Relaxed structures from a DFT study of Ga on Cu's site at the 1/2⟨110⟩ 60° dislocation in Cu (Fm-3m)

They can include metastable forms and reference structures, such as a clean host or a free molecule. Learned potentials proposed many of the starting structures, and made any amorphous part.

The defect in the dipole's cell (Cu629Ga), relaxed in PBEsol with the first 420 atoms held:
630
Lattice="38.3183 0 -0.6299 1.134 24.7042 0.6525 0 0 7.559" pbc="T T T"
Cu 37.302 9.267 -0.253
Cu 19.851 2.97 -0.183
Cu 34.447 11.239 -0.177
Cu 31.819 0.883 -0.057
Cu 24.316 2.868 -0.147
Cu 28.772 2.868 -0.083
Cu 25.798 4.902 -0.086
Cu 21.376 4.965 -0.121
Cu 16.905 5.121 -0.135
Cu 22.924 6.986 -0.073
Cu 27.272 6.958 -0.053
Cu 31.613 7.018 -0.056
Cu 18.603 7.118 -0.092
Cu 35.933 7.139 -0.117
Cu 33.022 9.123 -0.106
Cu 36.321 1.027 0.007
Cu 33.232 2.956 -0.027
Cu 37.722 3.107 0.033
Cu 30.205 4.933 -0.049
Cu 34.618 5.036 -0.019
Cu 1.882 7.311 0.271
Cu 34.638 21.572 0.59
Cu 36.044 23.65 0.636
Cu 2.519 1.179 0.718
Cu 0.779 5.183 0.729
Cu 37.773 19.651 0.664
Cu 39.147 21.733 0.676
Cu 3.948 3.23 0.837
Cu 36.519 17.538 0.844
Cu 7.054 1.239 0.867
Cu 38.01 13.446 0.908
Cu 16.083 1.089 0.986
Cu 11.574 1.232 0.953
Cu 8.514 3.272 1.002
Cu 5.376 5.264 1.049
Cu 36.582 11.314 0.997
Cu 35.155 15.408 1.004
Cu 22.087 2.905 1.091
Cu 26.544 2.857 1.143
Cu 17.604 3.058 1.067
Cu 13.071 3.241 1.051
Cu 19.151 5.034 1.129
Cu 14.624 5.216 1.125
Cu 9.965 5.306 1.124
Cu 38.073 7.225 1.056
Cu 35.164 9.186 1.094
Cu 33.741 13.292 1.095
Cu 29.57 0.842 1.157
Cu 34.068 0.947 1.237
Cu 31.001 2.902 1.207
Cu 23.59 4.921 1.154
Cu 28.002 4.907 1.194
Cu 32.408 4.977 1.225
Cu 20.756 7.04 1.176
Cu 25.098 6.959 1.198
Cu 29.444 6.98 1.209
Cu 33.777 7.071 1.185
Cu 16.478 7.215 1.163
Cu 8.213 7.37 1.197
Cu 12.332 7.409 1.169
Cu 30.876 9.075 1.191
Cu 13.807 9.441 1.219
Cu 9.595 9.493 1.25
Cu 32.311 11.181 1.15
Cu 35.471 3.026 1.258
Cu 36.843 5.107 1.274
Cu 5.38 9.435 1.33
Cu 6.79 11.538 1.327
Cu 15.279 11.455 1.26
Cu 11.032 11.574 1.276
Cu 8.23 13.638 1.325
Cu 12.496 13.624 1.302
Cu 9.696 15.72 1.333
Cu 6.839 17.767 1.347
Cu 3.883 19.775 1.335
Cu 2.234 23.81 1.326
Cu 4.005 7.338 1.35
Cu 2.533 11.462 1.442
Cu 3.964 13.57 1.393
Cu 1.111 15.571 1.445
Cu 5.401 15.675 1.358
Cu 2.503 17.683 1.365
Cu 11.186 17.778 1.36
Cu 8.288 19.837 1.367
Cu 12.703 19.811 1.406
Cu 5.296 21.849 1.355
Cu 9.753 21.882 1.421
Cu 6.732 23.905 1.412
Cu 1.119 9.351 1.524
Cu 14.21 21.822 1.469
Cu 15.713 23.815 1.548
Cu 11.227 23.913 1.505
Cu 0.26 1.11 1.93
Cu 35.528 19.575 1.856
Cu 36.899 21.653 1.904
Cu 33.785 23.576 1.852
Cu 38.3 23.733 1.927
Cu 1.669 3.186 1.986
Cu 38.663 17.619 2.031
Cu 4.785 1.219 2.052
Cu 9.318 1.248 2.18
Cu 13.827 1.177 2.232
Cu 6.231 3.251 2.2
Cu 3.078 5.236 2.17
Cu 38.716 11.397 2.162
Cu 37.29 15.494 2.156
Cu 34.39 17.446 2.242
Cu 19.851 2.97 2.336
Cu 15.343 3.156 2.32
Cu 10.794 3.279 2.294
Cu 37.302 9.267 2.267
Cu 34.447 11.239 2.343
Cu 35.876 13.363 2.262
Cu 24.316 2.868 2.373
Cu 28.772 2.868 2.437
Cu 25.798 4.902 2.434
Cu 21.376 4.965 2.399
Cu 16.905 5.121 2.384
Cu 7.662 5.286 2.365
Cu 12.299 5.29 2.387
Cu 22.924 6.986 2.447
Cu 18.603 7.118 2.427
Cu 35.933 7.139 2.403
Cu 14.389 7.326 2.424
Cu 10.282 7.41 2.438
Cu 33.022 9.123 2.414
Cu 31.819 0.883 2.463
Cu 36.321 1.027 2.526
Cu 33.232 2.956 2.492
Cu 30.205 4.933 2.47
Cu 34.618 5.036 2.501
Cu 27.272 6.958 2.466
Cu 31.613 7.018 2.463
Cu 6.117 7.343 2.503
Cu 15.915 9.339 2.473
Cu 7.49 9.461 2.54
Cu 11.7 9.499 2.49
Cu 13.156 11.537 2.525
Cu 37.722 3.107 2.552
Cu 4.665 11.505 2.634
Cu 8.911 11.566 2.556
Cu 6.098 13.609 2.611
Cu 10.362 13.648 2.569
Cu 7.548 15.706 2.6
Cu 11.843 15.705 2.593
Cu 4.669 17.732 2.61
Cu 13.359 17.744 2.632
Cu 9.011 17.784 2.611
Cu 1.675 19.72 2.579
Cu 6.086 19.815 2.609
Cu 10.493 19.836 2.647
Cu 3.066 21.799 2.589
Cu 7.524 21.876 2.647
Cu 4.482 23.87 2.623
Cu 3.256 9.406 2.669
Cu 1.828 13.517 2.715
Cu 3.254 15.63 2.651
Cu 11.98 21.866 2.709
Cu 8.982 23.918 2.724
Cu 1.882 7.311 2.79
Cu 13.468 23.881 2.791
Cu 34.638 21.572 3.11
Cu 2.519 1.179 3.238
Cu 0.779 5.183 3.249
Cu 37.773 19.651 3.183
Cu 39.147 21.733 3.195
Cu 36.044 23.65 3.156
Cu 7.054 1.239 3.387
Cu 3.948 3.23 3.357
Cu 38.01 13.446 3.427
Cu 36.519 17.538 3.364
Cu 16.083 1.089 3.505
Cu 11.574 1.232 3.472
Cu 8.514 3.272 3.521
Cu 36.582 11.314 3.517
Cu 35.155 15.408 3.524
Cu 22.087 2.905 3.61
Cu 17.604 3.058 3.587
Cu 13.071 3.241 3.571
Cu 19.151 5.034 3.649
Cu 14.624 5.216 3.644
Cu 5.376 5.264 3.569
Cu 9.965 5.306 3.644
Cu 38.073 7.225 3.576
Cu 35.164 9.186 3.614
Cu 33.741 13.292 3.615
Cu 29.57 0.842 3.676
Cu 26.544 2.857 3.662
Cu 31.001 2.902 3.727
Cu 23.59 4.921 3.674
Cu 28.002 4.907 3.713
Cu 32.408 4.977 3.744
Cu 20.756 7.04 3.696
Cu 25.098 6.959 3.718
Cu 29.444 6.98 3.729
Cu 33.777 7.071 3.705
Cu 16.478 7.215 3.683
Cu 8.213 7.37 3.717
Cu 12.332 7.409 3.689
Cu 30.876 9.075 3.711
Cu 13.807 9.441 3.739
Cu 32.311 11.181 3.669
Cu 34.068 0.947 3.757
Cu 35.471 3.026 3.777
Cu 36.843 5.107 3.793
Cu 5.38 9.435 3.849
Cu 9.595 9.493 3.769
Cu 6.79 11.538 3.847
Cu 15.279 11.455 3.779
Cu 11.032 11.574 3.796
Cu 8.23 13.638 3.844
Cu 12.496 13.624 3.822
Cu 2.234 23.81 3.846
Cu 4.005 7.338 3.87
Cu 3.964 13.57 3.913
Cu 5.401 15.675 3.878
Cu 9.696 15.72 3.853
Cu 2.503 17.683 3.885
Cu 6.839 17.767 3.866
Cu 11.186 17.778 3.88
Cu 3.883 19.775 3.854
Cu 8.288 19.837 3.887
Cu 12.703 19.811 3.925
Cu 5.296 21.849 3.875
Cu 9.753 21.882 3.941
Cu 6.732 23.905 3.932
Cu 1.119 9.351 4.043
Cu 2.533 11.462 3.961
Cu 1.111 15.571 3.965
Cu 14.21 21.822 3.989
Cu 11.227 23.913 4.024
Cu 15.713 23.815 4.068
Cu 0.26 1.11 4.449
Cu 35.528 19.575 4.376
Cu 36.899 21.653 4.424
Cu 33.785 23.576 4.372
Cu 38.3 23.733 4.447
Cu 1.669 3.186 4.505
Cu 38.663 17.619 4.55
Cu 4.785 1.219 4.571
Cu 9.318 1.248 4.7
Cu 6.231 3.251 4.719
Cu 3.078 5.236 4.69
Cu 38.716 11.397 4.681
Cu 37.29 15.494 4.676
Cu 13.827 1.177 4.751
Cu 15.343 3.156 4.84
Cu 10.794 3.279 4.814
Cu 37.302 9.267 4.786
Cu 35.876 13.363 4.781
Cu 34.39 17.446 4.762
Cu 24.316 2.868 4.892
Cu 19.851 2.97 4.856
Cu 21.376 4.965 4.919
Cu 16.905 5.121 4.904
Cu 7.662 5.286 4.885
Cu 12.299 5.29 4.907
Cu 18.603 7.118 4.947
Cu 35.933 7.139 4.922
Cu 14.389 7.326 4.943
Cu 33.022 9.123 4.934
Cu 34.447 11.239 4.862
Cu 31.819 0.883 4.982
Cu 36.321 1.027 5.046
Cu 28.772 2.868 4.956
Cu 33.232 2.956 5.012
Cu 25.798 4.902 4.953
Cu 30.205 4.933 4.99
Cu 34.618 5.036 5.02
Cu 22.924 6.986 4.966
Cu 27.272 6.958 4.986
Cu 31.613 7.018 4.983
Cu 6.117 7.343 5.022
Cu 10.282 7.41 4.958
Cu 15.915 9.339 4.992
Cu 11.7 9.499 5.01
Cu 13.156 11.537 5.045
Cu 37.722 3.107 5.072
Cu 7.49 9.461 5.06
Cu 8.911 11.566 5.076
Cu 6.098 13.609 5.131
Cu 10.362 13.648 5.089
Cu 7.548 15.706 5.12
Cu 11.843 15.705 5.113
Cu 4.669 17.732 5.129
Cu 9.011 17.784 5.13
Cu 1.675 19.72 5.099
Cu 6.086 19.815 5.129
Cu 3.066 21.799 5.109
Cu 4.482 23.87 5.142
Cu 3.256 9.406 5.188
Cu 4.665 11.505 5.153
Cu 1.828 13.517 5.234
Cu 3.254 15.63 5.17
Cu 13.359 17.744 5.151
Cu 10.493 19.836 5.167
Cu 7.524 21.876 5.167
Cu 11.98 21.866 5.229
Cu 8.982 23.918 5.244
Cu 1.882 7.311 5.31
Cu 13.468 23.881 5.311
Cu 34.638 21.571 5.63
Cu 37.773 19.651 5.703
Cu 39.147 21.733 5.715
Cu 36.044 23.65 5.675
Cu 2.519 1.179 5.758
Cu 0.779 5.183 5.768
Cu 7.054 1.239 5.907
Cu 3.948 3.23 5.877
Cu 38.01 13.446 5.947
Cu 36.519 17.538 5.883
Cu 16.083 1.089 6.025
Cu 11.574 1.232 5.992
Cu 8.514 3.272 6.041
Cu 36.582 11.314 6.036
Cu 35.155 15.408 6.043
Cu 22.087 2.905 6.13
Cu 17.604 3.058 6.107
Cu 13.071 3.241 6.09
Cu 5.376 5.264 6.088
Cu 38.073 7.225 6.096
Cu 35.164 9.186 6.133
Cu 33.741 13.292 6.134
Cu 29.57 0.842 6.196
Cu 26.544 2.857 6.182
Cu 31.001 2.902 6.247
Cu 23.59 4.921 6.194
Cu 28.002 4.907 6.233
Cu 19.151 5.034 6.168
Cu 14.624 5.216 6.164
Cu 9.965 5.306 6.164
Cu 20.756 7.04 6.215
Cu 25.098 6.959 6.237
Cu 29.444 6.98 6.249
Cu 33.777 7.071 6.224
Cu 16.478 7.215 6.202
Cu 8.213 7.37 6.236
Cu 12.332 7.409 6.209
Cu 30.876 9.075 6.231
Cu 32.311 11.181 6.189
Cu 34.068 0.947 6.277
Cu 35.471 3.026 6.297
Cu 32.408 4.977 6.264
Cu 36.843 5.107 6.313
Cu 13.807 9.441 6.258
Cu 9.595 9.493 6.289
Cu 15.279 11.455 6.299
Cu 11.032 11.574 6.316
Cu 12.496 13.624 6.342
Cu 4.005 7.338 6.389
Cu 5.38 9.435 6.369
Cu 6.79 11.538 6.367
Cu 3.964 13.57 6.433
Cu 8.23 13.638 6.364
Cu 5.401 15.675 6.397
Cu 9.696 15.72 6.373
Cu 2.503 17.683 6.404
Cu 6.839 17.767 6.386
Cu 11.186 17.778 6.4
Cu 3.883 19.775 6.374
Cu 8.288 19.837 6.406
Cu 12.703 19.811 6.445
Cu 5.296 21.849 6.395
Cu 2.234 23.81 6.365
Cu 2.533 11.462 6.481
Cu 1.111 15.571 6.484
Cu 14.21 21.822 6.509
Cu 9.753 21.882 6.461
Cu 6.732 23.905 6.452
Cu 11.227 23.913 6.544
Cu 1.119 9.351 6.563
Cu 15.713 23.815 6.588
Cu 35.528 19.575 6.895
Cu 36.899 21.653 6.944
Cu 33.785 23.576 6.892
Cu 0.26 1.11 6.969
Cu 1.669 3.186 7.025
Cu 38.3 23.733 6.966
Cu 4.785 1.219 7.091
Cu 38.663 17.619 7.07
Cu 9.318 1.248 7.22
Cu 6.231 3.251 7.239
Cu 3.078 5.236 7.209
Cu 38.716 11.397 7.201
Cu 37.29 15.494 7.196
Cu 13.827 1.177 7.271
Cu 10.794 3.279 7.334
Cu 35.876 13.363 7.301
Cu 34.39 17.446 7.281
Cu 15.343 3.156 7.359
Cu 7.662 5.286 7.405
Cu 12.299 5.29 7.426
Cu 6.117 7.343 7.542
Cu 14.389 7.326 7.463
Cu 10.282 7.41 7.478
Cu 15.915 9.339 7.512
Cu 11.7 9.499 7.53
Cu 7.49 9.461 7.58
Cu 13.156 11.537 7.565
Cu 8.911 11.566 7.595
Cu 10.362 13.648 7.61
Cu 7.548 15.706 7.64
Cu 11.843 15.705 7.633
Cu 4.669 17.732 7.649
Cu 1.675 19.72 7.619
Cu 6.086 19.815 7.648
Cu 3.066 21.799 7.628
Cu 3.256 9.406 7.708
Cu 4.665 11.505 7.673
Cu 6.098 13.609 7.651
Cu 3.254 15.63 7.69
Cu 13.359 17.744 7.671
Cu 9.011 17.784 7.651
Cu 10.493 19.836 7.686
Cu 7.524 21.876 7.688
Cu 11.98 21.866 7.75
Cu 4.482 23.87 7.662
Cu 1.828 13.517 7.754
Cu 8.982 23.918 7.763
Cu 13.468 23.881 7.83
Cu 18.338 0.992 -0.262
Cu 27.321 0.825 -0.156
Cu 22.832 0.851 -0.229
Cu 30.176 11.139 -0.065
Cu 31.608 13.243 -0.092
Cu 24.434 9.026 -0.037
Cu 28.73 9.04 -0.048
Cu 20.152 9.135 -0.045
Cu 25.912 11.088 -0.017
Cu 21.645 11.158 -0.005
Cu 23.115 13.184 0.028
Cu 27.361 13.179 -0.008
Cu 28.78 15.287 0.005
Cu 30.156 17.399 0.034
Cu 24.571 15.222 0.067
Cu 20.343 15.368 0.083
Cu 25.981 17.342 0.122
Cu 21.836 17.384 0.141
Cu 24.043 19.467 0.185
Cu 28.657 19.461 0.201
Cu 20.965 21.564 0.241
Cu 25.525 21.469 0.27
Cu 22.476 23.551 0.33
Cu 33.241 19.514 0.436
Cu 30.084 21.495 0.38
Cu 26.992 23.497 0.388
Cu 31.524 23.529 0.525
Cu 20.588 0.908 1.012
Cu 25.075 0.825 1.06
Cu 26.583 9.02 1.221
Cu 22.289 9.066 1.22
Cu 18.027 9.229 1.212
Cu 28.044 11.107 1.225
Cu 29.482 13.209 1.218
Cu 30.893 15.31 1.21
Cu 32.268 17.402 1.166
Cu 23.779 11.104 1.251
Cu 19.519 11.244 1.256
Cu 25.242 13.159 1.276
Cu 20.991 13.259 1.295
Cu 16.75 13.468 1.3
Cu 22.454 15.272 1.338
Cu 26.677 15.252 1.3
Cu 18.235 15.482 1.344
Cu 13.984 15.658 1.338
Cu 23.909 17.328 1.398
Cu 28.055 17.38 1.352
Cu 19.769 17.497 1.396
Cu 15.519 17.684 1.383
Cu 26.369 19.444 1.44
Cu 21.698 19.507 1.434
Cu 17.15 19.687 1.429
Cu 30.941 19.482 1.531
Cu 23.238 21.493 1.512
Cu 18.7 21.659 1.492
Cu 27.804 21.477 1.569
Cu 24.731 23.505 1.612
Cu 20.22 23.63 1.575
Cu 32.364 21.517 1.75
Cu 29.256 23.507 1.707
Cu 22.832 0.85 2.291
Cu 18.338 0.992 2.258
Cu 27.32 0.824 2.364
Cu 31.608 13.243 2.428
Cu 33.02 15.344 2.381
Cu 24.434 9.027 2.483
Cu 28.73 9.04 2.471
Cu 20.152 9.136 2.475
Cu 25.913 11.088 2.502
Cu 30.176 11.139 2.455
Cu 21.646 11.159 2.515
Cu 17.398 11.35 2.517
Cu 23.118 13.186 2.547
Cu 27.363 13.178 2.513
Cu 28.781 15.286 2.524
Cu 18.871 13.362 2.558
Cu 14.626 13.561 2.56
Cu 24.57 15.236 2.58
Cu 20.345 15.373 2.601
Cu 16.116 15.582 2.602
Cu 25.973 17.342 2.634
Cu 30.156 17.399 2.553
Cu 21.847 17.389 2.652
Cu 17.659 17.6 2.651
Cu 24.036 19.451 2.692
Cu 28.661 19.462 2.719
Cu 19.403 19.598 2.693
Cu 14.92 19.761 2.68
Cu 16.449 21.751 2.743
Cu 25.519 21.465 2.791
Cu 20.963 21.564 2.759
Cu 17.964 23.725 2.822
Cu 30.084 21.496 2.899
Cu 26.989 23.495 2.908
Cu 22.475 23.551 2.85
Cu 33.241 19.514 2.956
Cu 31.525 23.529 3.045
Cu 20.587 0.908 3.532
Cu 25.075 0.825 3.58
Cu 26.583 9.02 3.741
Cu 22.289 9.067 3.739
Cu 18.027 9.229 3.732
Cu 28.044 11.106 3.745
Cu 29.482 13.209 3.738
Cu 30.893 15.31 3.73
Cu 32.268 17.403 3.686
Cu 23.779 11.104 3.772
Cu 19.518 11.244 3.776
Cu 25.242 13.159 3.792
Cu 20.991 13.26 3.814
Cu 16.75 13.468 3.819
Cu 22.455 15.273 3.848
Cu 26.677 15.253 3.816
Cu 18.235 15.482 3.864
Cu 13.984 15.658 3.858
Cu 23.909 17.327 3.894
Cu 28.055 17.38 3.868
Cu 19.769 17.496 3.912
Cu 15.519 17.684 3.903
Cu 17.15 19.687 3.949
Cu 26.372 19.445 3.952
Cu 21.698 19.508 3.95
Cu 23.237 21.494 4.029
Cu 18.7 21.659 4.012
Cu 30.941 19.482 4.052
Cu 27.804 21.478 4.087
Cu 24.731 23.506 4.132
Cu 20.22 23.63 4.095
Cu 29.256 23.507 4.227
Cu 32.365 21.517 4.269
Cu 22.832 0.851 4.811
Cu 18.338 0.992 4.778
Cu 27.321 0.825 4.883
Cu 31.608 13.243 4.948
Cu 33.019 15.344 4.902
Cu 24.434 9.027 5.002
Cu 28.73 9.039 4.991
Cu 20.152 9.135 4.994
Cu 25.913 11.088 5.022
Cu 30.176 11.139 4.975
Cu 21.645 11.158 5.035
Cu 17.397 11.349 5.036
Cu 27.361 13.179 5.032
Cu 28.781 15.287 5.043
Cu 23.115 13.185 5.067
Cu 18.869 13.359 5.077
Cu 14.626 13.56 5.08
Cu 24.572 15.221 5.091
Cu 20.343 15.368 5.12
Cu 16.115 15.582 5.122
Cu 25.982 17.342 5.145
Cu 30.156 17.399 5.072
Cu 21.837 17.385 5.163
Cu 17.66 17.599 5.17
Cu 24.047 19.467 5.199
Cu 28.658 19.461 5.239
Cu 19.405 19.595 5.212
Cu 14.92 19.762 5.2
Cu 25.525 21.47 5.31
Cu 20.965 21.564 5.279
Cu 16.449 21.751 5.262
Cu 17.964 23.725 5.342
Cu 30.085 21.495 5.418
Cu 26.991 23.497 5.427
Cu 22.476 23.552 5.37
Cu 33.241 19.514 5.475
Cu 31.525 23.529 5.564
Cu 25.075 0.826 6.099
Cu 20.587 0.908 6.052
Cu 30.892 15.311 6.249
Cu 32.267 17.402 6.206
Cu 26.583 9.02 6.26
Cu 22.288 9.066 6.259
Cu 18.027 9.228 6.251
Cu 23.778 11.101 6.291
Cu 28.044 11.107 6.264
Cu 19.517 11.242 6.296
Cu 25.24 13.157 6.314
Cu 29.481 13.21 6.258
Cu 20.988 13.255 6.335
Cu 16.75 13.468 6.339
Cu 26.678 15.252 6.337
Cu 22.449 15.264 6.372
Cu 18.234 15.481 6.383
Cu 13.984 15.658 6.377
Ga 23.906 17.342 6.425
Cu 28.057 17.38 6.389
Cu 19.769 17.493 6.434
Cu 15.519 17.684 6.422
Cu 26.378 19.45 6.476
Cu 21.69 19.511 6.473
Cu 17.15 19.687 6.468
Cu 23.241 21.494 6.55
Cu 18.701 21.659 6.531
Cu 30.939 19.481 6.571
Cu 27.808 21.48 6.607
Cu 20.22 23.629 6.615
Cu 24.732 23.508 6.651
Cu 29.258 23.509 6.747
Cu 32.364 21.517 6.789
Cu 33.019 15.344 7.421
Cu 17.397 11.349 7.556
Cu 18.869 13.359 7.597
Cu 14.626 13.561 7.6
Cu 16.115 15.582 7.642
Cu 17.66 17.599 7.69
Cu 19.405 19.595 7.732
Cu 14.92 19.761 7.719
Cu 16.449 21.751 7.782
Cu 17.964 23.726 7.861
